Relaxed point defects in Tb2TeSe2 (Immm)

Each is one defect in a periodic cell, named by the atoms that it adds and removes. Nearby atoms may have rearranged, and its site needn't be the most stable one. Unless it was free, the lattice is the bulk crystal's, which may come from another functional.

One Se vacancy (Se19Tb20Te10, charge +2), relaxed in r2SCAN+rVV10:
49
Lattice="-4.2353 11.2786 0 -6.353 -8.4589 -6.6671 -10.5883 -2.8196 6.6671" pbc="T T T"
Tb -10.782 2.816 -4.69
Tb -10.577 -2.851 -4.474
Tb -6.36 -2.838 -4.536
Se -10.56 -5.654 -4.118
Se -10.432 0.061 -4.084
Se -6.504 0.083 -4.09
Se -6.239 -5.719 -4.031
Se -4.276 -2.707 -2.559
Se -12.673 2.776 -2.603
Se -12.699 -8.469 -2.511
Se -8.427 -2.936 -2.537
Se -12.648 -2.821 -2.533
Tb -16.943 -0.009 -2.256
Tb -12.635 -0.02 -2.28
Tb -4.308 0.094 -2.275
Tb -8.452 -5.74 -2.183
Tb -12.681 -5.643 -2.205
Tb -8.464 -0.294 -2.089
Tb -8.486 5.941 -2.058
Te -14.741 -0.007 -0.076
Te -2.204 0.022 -0.075
Te -10.581 -5.7 0.016
Te -14.826 -5.595 -0.008
Te -19.066 0.008 0.028
Te -6.367 0.148 0.004
Te -10.566 0.167 -0.004
Te -10.578 5.475 0.037
Te -6.357 5.565 0.027
Te -2.127 5.593 -0.011
Tb -16.757 0.028 1.979
Tb -12.703 -5.638 2.178
Tb -12.653 0.016 2.22
Tb -4.281 -0.009 2.226
Tb -12.716 5.628 2.239
Tb -8.47 0.015 2.253
Tb -8.467 5.623 2.268
Se -12.728 -2.809 2.517
Se -8.479 -2.816 2.529
Se -12.729 2.824 2.549
Se -8.461 8.45 2.52
Se -17.09 2.76 2.638
Se -8.46 2.819 2.569
Se -14.851 0.037 4.06
Se -14.861 5.64 4.129
Se -10.587 -0.003 4.155
Se -10.595 5.641 4.156
Tb -10.602 -2.818 4.407
Tb -10.593 2.828 4.447
Tb -14.849 2.839 4.451

One Se vacancy (Se19Tb20Te10, charge +1, atomic moments summing to 0.4 μB), loosely relaxed in r2SCAN+rVV10:
49
Lattice="-4.2353 11.2786 0 -6.353 -8.4589 -6.6671 -10.5883 -2.8196 6.6671" pbc="T T T"
Tb -10.635 2.818 -4.561
Tb -10.586 -2.832 -4.462
Tb -6.357 -2.828 -4.488
Se -6.303 -5.668 -4.077
Se -10.575 -5.638 -4.112
Se -10.532 0.024 -4.119
Se -6.414 0.029 -4.111
Se -12.674 2.808 -2.585
Se -12.7 -8.467 -2.538
Se -12.677 -2.819 -2.532
Se -8.453 -2.832 -2.519
Se -4.251 -2.802 -2.527
Tb -8.46 -5.672 -2.198
Tb -12.693 -5.644 -2.201
Tb -8.47 -0.099 -2.185
Tb -16.947 -0.007 -2.245
Tb -12.686 -0.003 -2.242
Tb -4.255 0.032 -2.242
Tb -8.476 5.756 -2.153
Te -10.585 -5.689 0.01
Te -14.827 -5.627 0.004
Te -19.06 0.012 -0.017
Te -14.817 -0.025 -0.022
Te -2.13 0.048 -0.021
Te -10.575 0.167 -0.017
Te -6.363 0.151 -0.016
Te -10.576 5.481 0.01
Te -6.362 5.537 0.009
Te -2.123 5.603 0.003
Tb -16.896 0.006 2.111
Tb -12.703 -5.646 2.199
Tb -12.688 0.007 2.207
Tb -8.469 0.011 2.22
Tb -4.253 0 2.21
Tb -12.71 5.63 2.221
Tb -8.47 5.63 2.241
Se -12.718 -2.821 2.52
Se -8.477 -2.817 2.507
Se -12.723 2.819 2.55
Se -8.465 8.459 2.514
Se -17.011 2.786 2.584
Se -8.467 2.822 2.569
Se -14.85 0.007 4.084
Se -10.588 -0.003 4.126
Se -14.837 5.634 4.13
Se -10.593 5.636 4.139
Tb -10.586 -2.818 4.422
Tb -14.836 2.823 4.457
Tb -10.593 2.82 4.458

One Te vacancy (Se20Tb20Te9, charge +2), relaxed in r2SCAN+rVV10:
49
Lattice="-4.2353 11.2786 0 -6.353 -8.4589 -6.6671 -10.5883 -2.8196 6.6671" pbc="T T T"
Tb -10.562 -2.767 -4.493
Tb -10.58 2.823 -4.46
Tb -6.349 -2.821 -4.44
Se -10.692 -5.64 -4.242
Se -10.586 0.015 -4.132
Se -6.353 -0.021 -4.119
Se -6.355 -5.637 -4.015
Se -12.701 -8.477 -2.544
Se -8.489 -2.837 -2.533
Se -4.215 -2.85 -2.523
Se -8.447 2.84 -2.535
Se -12.719 2.855 -2.536
Tb -8.678 -5.637 -2.43
Se -12.594 -2.822 -2.438
Tb -8.269 5.63 -2.425
Tb -12.723 -5.694 -2.187
Tb -16.943 -0.006 -2.217
Tb -12.679 0.049 -2.186
Tb -8.468 0.01 -2.208
Tb -4.227 0.002 -2.202
Te -14.826 -5.587 -0.006
Te -10.486 -5.613 -0.003
Te -19.055 0.001 -0.003
Te -14.818 -0.014 -0.022
Te -10.58 0.02 0.001
Te -6.358 -0.028 -0.012
Te -2.118 0.01 0.011
Te -6.447 5.61 -0.009
Tb -12.722 -5.592 2.19
Tb -16.92 -0.054 2.174
Tb -4.256 -0.052 2.176
Tb -12.709 -0.003 2.193
Tb -8.467 -0.011 2.198
Se -16.849 2.822 2.425
Tb -12.9 5.65 2.413
Tb -8.255 5.636 2.417
Se -12.706 -2.809 2.544
Se -8.488 -2.838 2.524
Se -12.719 2.85 2.513
Se -8.444 2.837 2.521
Se -8.45 8.422 2.526
Se -10.578 5.634 4.003
Se -14.817 -0.012 4.115
Se -10.581 0.017 4.11
Se -14.908 5.634 4.23
Tb -10.584 2.818 4.428
Tb -10.602 -2.768 4.484
Tb -14.802 2.77 4.467
Te -12.695 2.77 6.66

One Tb vacancy (Se20Tb19Te10, charge -3), relaxed in r2SCAN+rVV10:
49
Lattice="-4.2353 11.2786 0 -6.353 -8.4589 -6.6671 -10.5883 -2.8196 6.6671" pbc="T T T"
Tb -6.359 -2.893 -4.397
Tb -10.59 -2.724 -4.409
Se -6.348 -5.651 -4.146
Se -10.614 -5.605 -4.147
Se -10.595 0.025 -4.139
Se -6.335 -0.03 -4.134
Se -12.722 -8.445 -2.569
Se -12.74 -2.81 -2.526
Se -8.471 -2.821 -2.506
Se -4.195 -2.84 -2.535
Se -12.859 2.834 -2.429
Se -8.302 2.815 -2.409
Tb -8.421 -5.702 -2.306
Tb -12.663 0.104 -2.285
Tb -8.508 0.07 -2.295
Tb -8.517 5.545 -2.293
Tb -12.697 -5.628 -2.229
Tb -16.981 0.021 -2.159
Tb -4.201 -0.012 -2.171
Te -14.825 -5.623 -0.002
Te -10.591 -5.567 -0.011
Te -14.812 -0.058 -0.001
Te -6.363 -0.067 -0.007
Te -19.05 -0.034 0.015
Te -10.591 -0.009 -0.006
Te -2.123 0.021 0.008
Te -10.589 5.642 -0.004
Te -2.115 5.628 0.001
Te -6.353 5.687 -0.004
Tb -12.701 -5.632 2.214
Tb -17.024 -0.031 2.213
Tb -12.716 -0.021 2.186
Tb -8.46 -0.014 2.175
Tb -4.154 0.011 2.204
Tb -12.711 5.654 2.192
Tb -8.461 5.661 2.198
Se -16.921 2.826 2.516
Se -12.712 2.824 2.538
Se -8.484 2.821 2.532
Se -8.499 8.457 2.536
Se -12.678 -2.82 2.555
Se -8.497 -2.82 2.556
Se -14.806 -0.003 4.102
Se -10.58 0.006 4.105
Se -14.809 5.629 4.118
Se -10.589 5.634 4.103
Tb -14.836 2.8 4.46
Tb -10.593 2.816 4.458
Tb -10.586 -2.813 4.59

One Tb vacancy (Se20Tb19Te10, charge -2, atomic moments summing to 0.6 μB), relaxed in r2SCAN+rVV10:
49
Lattice="-4.2353 11.2786 0 -6.353 -8.4589 -6.6671 -10.5883 -2.8196 6.6671" pbc="T T T"
Te -8.468 -2.819 -6.665
Tb -6.359 -2.892 -4.407
Tb -10.59 -2.73 -4.415
Se -10.615 -5.606 -4.152
Se -6.342 -5.65 -4.149
Se -10.599 0.025 -4.146
Se -6.319 -0.018 -4.132
Se -12.729 -8.444 -2.558
Se -12.742 -2.811 -2.528
Se -8.472 -2.811 -2.511
Se -4.195 -2.825 -2.529
Se -12.831 2.834 -2.456
Se -8.315 2.823 -2.414
Tb -8.417 -5.675 -2.31
Tb -12.661 0.076 -2.294
Tb -8.519 0.067 -2.292
Tb -8.517 5.57 -2.287
Tb -12.7 -5.622 -2.231
Tb -16.972 0.023 -2.187
Tb -4.211 -0.003 -2.182
Te -14.822 -5.608 -0.002
Te -10.582 -5.61 -0.023
Te -6.36 -0.106 -0.013
Te -14.826 -0.017 -0.004
Te -10.595 -0.006 -0.008
Te -2.09 0.003 0.042
Te -10.592 5.655 -0.007
Te -6.355 5.679 -0.008
Te -19.086 -0.137 0.051
Tb -12.7 -5.639 2.213
Tb -17.004 -0.015 2.247
Tb -12.709 -0.01 2.193
Tb -8.467 -0.005 2.185
Tb -4.177 0.022 2.222
Tb -12.708 5.645 2.188
Tb -8.467 5.652 2.194
Se -16.92 2.827 2.516
Se -12.706 2.822 2.54
Se -8.487 2.825 2.528
Se -8.506 8.465 2.535
Se -12.689 -2.822 2.55
Se -8.496 -2.819 2.551
Se -14.791 0.001 4.124
Se -10.581 0 4.121
Se -14.809 5.63 4.116
Se -10.592 5.644 4.115
Tb -10.592 -2.823 4.537
Tb -14.832 2.809 4.462
Tb -10.591 2.822 4.467

One interstitial Se atom (Se21Tb20Te10, charge -2), relaxed in r2SCAN+rVV10:
51
Lattice="-4.2353 11.2786 0 -6.353 -8.4589 -6.6671 -10.5883 -2.8196 6.6671" pbc="T T T"
Te -8.463 -2.892 -6.652
Tb -10.852 -2.739 -4.767
Tb -6.377 -2.797 -4.415
Tb -10.594 2.918 -4.45
Se -10.58 0.099 -4.112
Se -6.355 0.051 -4.137
Se -10.57 -5.597 -4.039
Se -6.206 -5.573 -3.96
Se -8.614 -2.763 -2.684
Se -12.701 -2.754 -2.603
Se -4.23 -2.744 -2.57
Se -8.491 2.841 -2.583
Se -12.71 -8.406 -2.531
Se -12.698 2.896 -2.53
Tb -12.706 -5.57 -2.197
Tb -8.429 -5.539 -2.213
Tb -16.932 0.024 -2.216
Tb -8.47 0.03 -2.227
Tb -12.698 0.069 -2.239
Tb -4.234 0.054 -2.213
Tb -8.204 5.703 -1.874
Te -10.578 -5.649 0.016
Te -14.829 -5.521 0.021
Te -6.354 -0.281 -0.002
Te -19.052 0.11 0.005
Te -14.819 0.086 0.003
Te -10.586 0.056 -0.004
Te -2.125 0.211 0.003
Te -6.325 3.941 0.006
Te -10.593 5.796 0.022
Se -6.384 7.225 0.022
Tb -8.212 5.71 1.91
Tb -12.699 -5.58 2.237
Tb -16.941 0.064 2.234
Tb -12.696 0.108 2.217
Tb -8.465 0.066 2.213
Tb -4.24 0.07 2.218
Tb -12.684 5.668 2.247
Se -12.696 -2.744 2.534
Se -8.482 -2.769 2.558
Se -16.941 2.885 2.63
Se -8.507 2.853 2.603
Se -8.482 8.547 2.582
Se -12.836 2.892 2.697
Se -10.457 5.697 4.01
Se -14.789 0.03 4.07
Se -10.58 0.073 4.129
Se -14.804 5.729 4.132
Tb -10.594 -2.755 4.465
Tb -10.617 2.921 4.468
Tb -15.075 2.893 4.779

One interstitial Se atom (Se21Tb20Te10, charge -1, atomic moments summing to 0.6 μB), relaxed in r2SCAN+rVV10:
51
Lattice="-4.2353 11.2786 0 -6.353 -8.4589 -6.6671 -10.5883 -2.8196 6.6671" pbc="T T T"
Te -8.474 -2.89 -6.648
Tb -10.771 -2.746 -4.673
Tb -10.593 2.905 -4.456
Tb -6.371 -2.79 -4.421
Se -6.358 0.048 -4.138
Se -10.586 0.086 -4.115
Se -10.567 -5.597 -4.042
Se -6.233 -5.577 -3.987
Se -12.702 -2.76 -2.596
Se -8.585 -2.762 -2.649
Se -4.24 -2.746 -2.554
Se -8.488 2.849 -2.589
Se -12.71 -8.408 -2.523
Se -12.691 2.888 -2.529
Tb -12.706 -5.583 -2.184
Tb -8.436 -5.554 -2.202
Tb -16.935 0.033 -2.215
Tb -8.475 0.039 -2.23
Tb -12.702 0.066 -2.224
Tb -4.23 0.059 -2.225
Tb -8.286 5.7 -1.965
Te -10.576 -5.644 0.021
Te -14.832 -5.533 0.023
Te -10.584 0.048 -0.005
Te -6.354 -0.009 0.002
Te -19.052 0.096 0.001
Te -14.819 0.076 -0.001
Te -2.126 0.133 0.001
Te -6.33 4.107 0.005
Te -10.583 5.798 0.024
Se -6.375 7.05 0.021
Tb -8.29 5.706 2
Tb -12.701 -5.581 2.234
Tb -16.94 0.053 2.213
Tb -12.694 0.089 2.207
Tb -8.474 0.062 2.228
Tb -4.236 0.067 2.232
Tb -12.687 5.672 2.244
Se -12.694 -2.754 2.531
Se -8.473 -2.767 2.544
Se -16.941 2.879 2.627
Se -8.507 2.857 2.604
Se -8.485 8.543 2.568
Se -12.815 2.885 2.668
Se -10.473 5.695 4.032
Se -14.789 0.033 4.069
Se -10.589 0.067 4.135
Se -14.803 5.717 4.136
Tb -10.586 -2.756 4.458
Tb -10.615 2.908 4.473
Tb -14.992 2.887 4.689

One interstitial Se atom (Se21Tb20Te10, charge -3, atomic moments summing to 0.7 μB), relaxed in r2SCAN+rVV10:
51
Lattice="-4.2353 11.2786 0 -6.353 -8.4589 -6.6671 -10.5883 -2.8196 6.6671" pbc="T T T"
Te -8.448 -2.887 -6.653
Tb -10.895 -2.744 -4.825
Tb -6.391 -2.807 -4.425
Tb -10.59 2.925 -4.442
Se -10.581 0.104 -4.121
Se -6.357 0.051 -4.139
Se -10.562 -5.599 -4.033
Se -6.208 -5.575 -3.969
Se -8.612 -2.762 -2.676
Se -12.701 -2.75 -2.594
Se -4.235 -2.74 -2.574
Se -8.492 2.833 -2.576
Se -12.714 -8.405 -2.526
Se -12.697 2.893 -2.528
Tb -12.699 0.048 -2.254
Tb -12.708 -5.547 -2.201
Tb -8.413 -5.531 -2.202
Tb -16.929 0.014 -2.222
Tb -8.475 0.018 -2.236
Tb -4.235 0.047 -2.22
Tb -8.162 5.702 -1.818
Te -10.584 -5.646 0.017
Te -14.821 -5.52 0.019
Te -6.354 -0.271 -0.002
Te -19.049 0.106 0.007
Te -14.819 0.076 0.002
Te -10.587 0.05 -0.004
Te -2.127 0.238 0.008
Te -6.329 3.923 0.009
Te -10.606 5.813 0.029
Se -6.377 7.228 0.014
Tb -8.168 5.703 1.849
Tb -12.696 -5.604 2.24
Tb -16.941 0.083 2.25
Tb -12.7 0.116 2.22
Tb -8.464 0.074 2.216
Tb -4.243 0.078 2.227
Tb -12.67 5.658 2.241
Se -12.694 -2.747 2.535
Se -8.482 -2.765 2.558
Se -16.939 2.881 2.622
Se -8.511 2.851 2.603
Se -8.483 8.553 2.575
Se -12.83 2.89 2.673
Se -10.465 5.699 4.03
Se -14.786 0.025 4.073
Se -10.579 0.069 4.126
Se -14.801 5.732 4.132
Tb -10.593 -2.764 4.464
Tb -10.635 2.93 4.473
Tb -15.116 2.894 4.844

One interstitial Te atom (Se20Tb20Te11, charge -2), relaxed in r2SCAN+rVV10:
51
Lattice="-4.2353 11.2786 0 -6.353 -8.4589 -6.6671 -10.5883 -2.8196 6.6671" pbc="T T T"
Te -8.468 -2.959 -6.631
Tb -10.822 -2.785 -4.693
Tb -6.391 -2.826 -4.405
Tb -10.602 2.88 -4.42
Se -6.358 0.02 -4.105
Se -10.575 -5.633 -4.002
Se -10.561 0.07 -4.041
Se -6.222 -5.605 -3.942
Se -12.702 -2.789 -2.551
Se -8.6 -2.795 -2.64
Se -4.247 -2.767 -2.582
Se -8.494 2.81 -2.554
Se -12.712 -8.439 -2.488
Se -12.697 2.859 -2.492
Tb -12.709 -5.603 -2.165
Tb -8.431 -5.575 -2.178
Tb -16.949 -0.008 -2.168
Tb -12.698 0.03 -2.189
Tb -8.454 0 -2.177
Tb -4.231 0.024 -2.184
Tb -8.234 5.662 -1.893
Te -10.578 -5.668 0.04
Te -14.833 -5.563 0.042
Te -6.341 -0.297 0.035
Te -14.822 0.028 0.039
Te -10.578 0.029 0.035
Te -19.064 0.063 0.037
Te -2.132 0.366 0.039
Te -6.33 3.954 0.035
Te -10.587 5.801 0.047
Te -6.375 7.382 0.048
Tb -8.245 5.664 1.987
Tb -12.7 -5.615 2.248
Tb -8.458 0.028 2.248
Tb -12.697 0.07 2.244
Tb -16.949 0.031 2.261
Tb -4.238 0.036 2.259
Tb -12.674 5.638 2.256
Se -12.697 -2.78 2.563
Se -8.483 -2.798 2.589
Se -16.942 2.849 2.631
Se -8.505 2.817 2.628
Se -12.823 2.859 2.7
Se -8.5 8.52 2.652
Se -14.797 -0.002 4.088
Se -14.786 5.704 4.123
Se -10.473 5.661 4.054
Se -10.575 0.038 4.151
Tb -10.6 -2.786 4.497
Tb -10.619 2.88 4.494
Tb -15.049 2.853 4.762

One interstitial Te atom (Se20Tb20Te11, charge -1, atomic moments summing to 0.6 μB), relaxed in r2SCAN+rVV10:
51
Lattice="-4.2353 11.2786 0 -6.353 -8.4589 -6.6671 -10.5883 -2.8196 6.6671" pbc="T T T"
Te -8.48 -2.941 -6.632
Tb -10.747 -2.783 -4.604
Tb -6.387 -2.814 -4.414
Tb -10.599 2.869 -4.417
Se -6.364 0.02 -4.106
Se -10.565 -5.632 -4.015
Se -6.256 -5.609 -3.985
Se -10.567 0.061 -4.034
Se -8.566 -2.788 -2.601
Se -4.258 -2.767 -2.572
Se -8.489 2.819 -2.558
Se -12.714 -8.434 -2.479
Se -12.703 -2.788 -2.545
Se -12.692 2.86 -2.485
Tb -12.708 -5.608 -2.159
Tb -8.435 -5.584 -2.173
Tb -16.953 0.006 -2.163
Tb -12.701 0.036 -2.167
Tb -8.457 0.012 -2.174
Tb -4.232 0.027 -2.199
Tb -8.311 5.663 -1.984
Te -10.577 -5.651 0.039
Te -14.833 -5.578 0.043
Te -19.068 0.045 0.037
Te -14.822 0.029 0.04
Te -10.577 0.02 0.037
Te -6.34 -0.008 0.044
Te -2.129 0.074 0.033
Te -6.337 4.12 0.032
Te -10.576 5.797 0.045
Te -6.372 7.217 0.046
Tb -8.319 5.666 2.073
Tb -12.702 -5.611 2.24
Tb -16.945 0.025 2.243
Tb -12.692 0.055 2.24
Tb -12.675 5.647 2.248
Tb -8.47 0.031 2.263
Tb -4.237 0.034 2.277
Se -12.698 -2.785 2.557
Se -8.468 -2.791 2.573
Se -16.942 2.848 2.624
Se -8.51 2.823 2.632
Se -8.504 8.52 2.644
Se -12.796 2.857 2.668
Se -14.79 -0.001 4.099
Se -14.781 5.696 4.116
Se -10.497 5.663 4.081
Se -10.588 0.031 4.169
Tb -10.587 -2.789 4.48
Tb -10.616 2.871 4.5
Tb -14.973 2.853 4.675

One interstitial Tb atom (Se20Tb21Te10, charge +3), relaxed in r2SCAN+rVV10:
51
Lattice="-4.2353 11.2786 0 -6.353 -8.4589 -6.6671 -10.5883 -2.8196 6.6671" pbc="T T T"
Te -8.486 -2.927 -6.623
Tb -10.561 2.906 -4.462
Tb -10.559 -2.889 -4.376
Tb -6.4 -2.812 -4.434
Se -10.726 0.009 -4.415
Se -6.367 -0.008 -4.187
Se -10.614 -5.639 -4.06
Se -6.376 -5.599 -4.073
Se -12.73 -8.479 -2.574
Se -12.711 2.812 -2.599
Se -8.472 2.783 -2.593
Se -12.711 -2.819 -2.518
Se -8.48 -2.813 -2.486
Se -4.121 -2.824 -2.254
Tb -12.72 0.006 -2.254
Tb -4.291 0.069 -2.293
Tb -16.986 0.013 -2.245
Tb -8.451 -0.007 -2.241
Tb -8.521 5.56 -2.205
Tb -8.496 -5.668 -2.133
Tb -12.729 -5.645 -2.127
Te -14.837 0.037 -0.093
Te -19.073 0.071 -0.052
Te -10.596 0.065 -0.095
Te -6.367 0.109 -0.048
Te -2.137 0.263 -0.029
Te -6.359 5.379 0.028
Te -10.6 5.571 0.05
Tb -6.363 8.459 -0.002
Te -14.841 -5.699 0.09
Te -10.604 -5.67 0.091
Tb -16.943 0.026 2.13
Tb -12.71 0.002 2.123
Tb -8.494 0.007 2.151
Tb -4.308 0.066 2.226
Tb -12.689 5.625 2.245
Tb -12.721 -5.649 2.251
Tb -8.523 5.553 2.292
Se -8.363 8.457 2.254
Se -12.727 -2.825 2.515
Se -8.49 -2.838 2.482
Se -16.962 2.823 2.595
Se -12.708 2.836 2.572
Se -8.474 2.8 2.603
Se -14.826 0.001 4.057
Se -10.612 0.024 4.06
Se -10.594 5.658 4.183
Tb -10.563 -2.727 4.372
Tb -14.779 2.754 4.437
Se -14.953 5.646 4.409
Tb -10.591 2.815 4.514

One interstitial Tb atom (Se20Tb21Te10, charge +2, atomic moments summing to 0.6 μB), relaxed in r2SCAN+rVV10:
51
Lattice="-4.2353 11.2786 0 -6.353 -8.4589 -6.6671 -10.5883 -2.8196 6.6671" pbc="T T T"
Te -8.479 -2.933 -6.623
Tb -10.561 2.9 -4.49
Tb -10.567 -2.897 -4.387
Tb -6.396 -2.816 -4.436
Se -10.717 0.004 -4.407
Se -6.369 -0.01 -4.182
Se -10.6 -5.647 -4.058
Se -6.374 -5.603 -4.065
Se -12.722 -8.469 -2.564
Se -12.698 2.815 -2.603
Se -8.476 2.786 -2.605
Se -12.707 -2.814 -2.507
Se -8.48 -2.81 -2.489
Se -4.132 -2.821 -2.262
Tb -16.946 0.01 -2.305
Tb -12.709 0.008 -2.25
Tb -4.284 0.079 -2.283
Tb -12.72 -5.654 -2.152
Tb -8.452 -0.002 -2.234
Tb -8.524 5.561 -2.181
Tb -8.492 -5.664 -2.126
Te -14.833 0.049 -0.093
Te -19.057 0.066 -0.067
Te -10.592 0.064 -0.083
Te -6.371 0.114 -0.045
Te -2.133 0.305 -0.04
Te -6.367 5.334 0.036
Tb -6.365 8.459 -0.002
Te -14.843 -5.699 0.077
Te -10.605 -5.686 0.089
Te -10.615 5.571 0.064
Tb -16.946 0.025 2.123
Tb -12.718 0.015 2.149
Tb -12.73 -5.647 2.247
Tb -8.497 0.008 2.186
Tb -4.28 0.033 2.199
Tb -12.727 5.63 2.302
Tb -8.513 5.586 2.289
Se -8.381 8.457 2.283
Se -12.731 -2.825 2.505
Se -8.474 -2.825 2.458
Se -16.975 2.824 2.6
Se -12.716 2.83 2.563
Se -8.467 2.808 2.585
Se -14.838 0.01 4.056
Se -10.618 0.013 4.079
Se -10.611 5.646 4.206
Tb -10.572 -2.765 4.376
Se -14.939 5.643 4.38
Tb -14.806 2.788 4.466
Tb -10.589 2.813 4.479

Se in place of one Tb atom (Se21Tb19Te10, charge -1), loosely relaxed in r2SCAN+rVV10:
50
Lattice="-4.2353 11.2786 0 -6.353 -8.4589 -6.6671 -10.5883 -2.8196 6.6671" pbc="T T T"
Tb -10.591 -2.784 -4.457
Tb -6.342 -2.765 -4.466
Se -6.352 -5.735 -4.434
Se -10.556 -5.647 -4.13
Se -10.59 -0.009 -4.121
Se -6.34 -0.022 -4.148
Se -10.529 3.462 -3.154
Se -12.698 -8.481 -2.587
Se -8.428 -2.866 -2.562
Se -4.236 -2.845 -2.572
Se -12.725 -2.87 -2.545
Tb -12.663 -0.058 -2.28
Tb -8.519 -0.057 -2.286
Se -12.975 2.797 -2.326
Se -8.132 2.796 -2.27
Tb -12.687 -5.68 -2.25
Tb -8.417 -5.68 -2.232
Tb -16.992 -0.013 -2.175
Tb -4.184 -0.005 -2.173
Tb -8.527 5.618 -2.208
Te -14.822 -5.712 -0.024
Te -10.578 -5.555 -0.028
Te -19.062 -0.071 0.026
Te -2.124 -0.06 0.027
Te -14.788 -0.006 -0.031
Te -10.587 -0.042 -0.02
Te -6.389 0.076 -0.037
Te -6.363 5.706 -0.016
Te -10.602 5.939 0.02
Tb -16.96 -0.009 2.103
Tb -4.231 -0.038 2.117
Tb -12.701 -5.644 2.19
Tb -12.709 -0.033 2.194
Tb -8.48 -0.037 2.193
Tb -12.723 5.641 2.215
Tb -8.474 5.628 2.202
Se -12.691 -2.833 2.549
Se -16.984 2.814 2.537
Se -12.716 2.811 2.511
Se -8.478 2.8 2.506
Se -8.487 8.436 2.547
Se -8.509 -2.832 2.568
Se -14.831 -0.012 4.081
Se -10.591 -0.015 4.114
Se -14.832 5.609 4.112
Se -10.588 5.61 4.108
Tb -14.842 2.792 4.434
Tb -10.594 2.795 4.426
Tb -10.6 -2.838 4.577
Te -12.699 2.77 6.651

Se in place of one Tb atom (Se21Tb19Te10, charge -3), loosely relaxed in r2SCAN+rVV10:
50
Lattice="-4.2353 11.2786 0 -6.353 -8.4589 -6.6671 -10.5883 -2.8196 6.6671" pbc="T T T"
Tb -6.418 -2.849 -4.452
Tb -10.636 -2.742 -4.485
Se -10.666 -5.623 -4.216
Se -6.435 -5.582 -4.227
Se -10.654 -0.02 -4.191
Se -6.398 0.002 -4.157
Se -12.741 -8.453 -2.584
Se -4.25 -2.872 -2.61
Se -12.783 -2.822 -2.589
Se -8.534 -2.769 -2.575
Se -12.855 2.849 -2.455
Tb -8.474 -5.631 -2.355
Se -9.731 2.826 -2.366
Tb -12.744 -5.629 -2.29
Tb -12.668 0.078 -2.303
Tb -8.58 0.184 -2.314
Tb -8.604 5.451 -2.335
Tb -4.249 -0.062 -2.186
Tb -17.016 0.006 -2.173
Se -7.36 2.825 -1.833
Te -14.869 -5.59 -0.065
Te -10.637 -5.551 -0.068
Te -6.4 6.013 -0.053
Te -6.392 -0.388 -0.015
Te -10.614 -0.291 -0.014
Te -14.82 -0.065 -0.019
Te -19.074 -0.039 0.039
Te -2.163 -0.009 -0.008
Te -10.649 5.939 -0.038
Tb -16.962 -0.029 2.149
Tb -8.477 -0.042 2.148
Tb -12.75 5.651 2.14
Tb -8.498 5.676 2.13
Tb -12.756 -5.644 2.159
Tb -12.711 -0.043 2.161
Tb -4.197 -0.006 2.167
Se -8.518 2.816 2.433
Se -16.994 2.81 2.459
Se -12.753 2.813 2.471
Se -12.719 -2.843 2.557
Se -8.542 -2.835 2.587
Se -8.522 8.465 2.572
Se -10.621 5.626 4.049
Se -14.751 -0.013 4.106
Se -10.593 -0.002 4.087
Se -14.854 5.624 4.058
Tb -14.891 2.81 4.41
Tb -10.629 2.813 4.39
Tb -10.625 -2.832 4.59
Te -12.746 2.844 6.593

Se in place of one Tb atom (Se21Tb19Te10, charge -2, atomic moments summing to 0.7 μB), relaxed in r2SCAN+rVV10:
50
Lattice="-4.2353 11.2786 0 -6.353 -8.4589 -6.6671 -10.5883 -2.8196 6.6671" pbc="T T T"
Tb -10.649 -2.769 -4.437
Tb -6.421 -2.834 -4.421
Se -10.677 -5.623 -4.192
Se -6.493 -5.557 -4.197
Se -10.717 -0.047 -4.179
Se -6.367 0.011 -4.119
Se -9.132 2.81 -3.508
Se -12.76 -8.456 -2.561
Se -4.244 -2.864 -2.573
Se -12.796 -2.819 -2.539
Se -8.54 -2.769 -2.518
Tb -8.583 0.103 -2.35
Se -12.874 2.839 -2.449
Tb -8.601 5.523 -2.367
Tb -8.503 -5.672 -2.317
Tb -12.715 0.087 -2.284
Tb -12.748 -5.628 -2.245
Tb -16.973 0.004 -2.179
Tb -4.217 -0.036 -2.172
Se -7.635 2.832 -1.666
Te -10.626 5.563 -0.054
Te -14.875 -5.618 -0.024
Te -10.641 -5.544 -0.031
Te -6.383 -0.258 -0.004
Te -14.854 -0.069 0.005
Te -2.135 -0.137 0.018
Te -19.1 -0.005 -0.026
Te -10.611 0.102 -0.034
Te -2.16 5.669 -0.023
Te -6.408 5.962 -0.024
Tb -12.752 -5.643 2.178
Tb -16.992 -0.018 2.236
Tb -12.727 -0.016 2.174
Tb -8.492 -0.027 2.179
Tb -4.195 0.005 2.22
Tb -12.75 5.639 2.155
Tb -8.504 5.647 2.176
Se -12.735 -2.827 2.52
Se -16.964 2.806 2.505
Se -12.758 2.819 2.518
Se -8.519 2.81 2.502
Se -8.56 8.451 2.533
Se -8.527 -2.833 2.57
Se -14.755 -0.006 4.133
Se -10.614 -0.005 4.103
Se -14.848 5.627 4.072
Se -10.633 5.632 4.08
Tb -10.636 2.814 4.438
Tb -10.668 -2.828 4.53
Tb -14.865 2.818 4.456
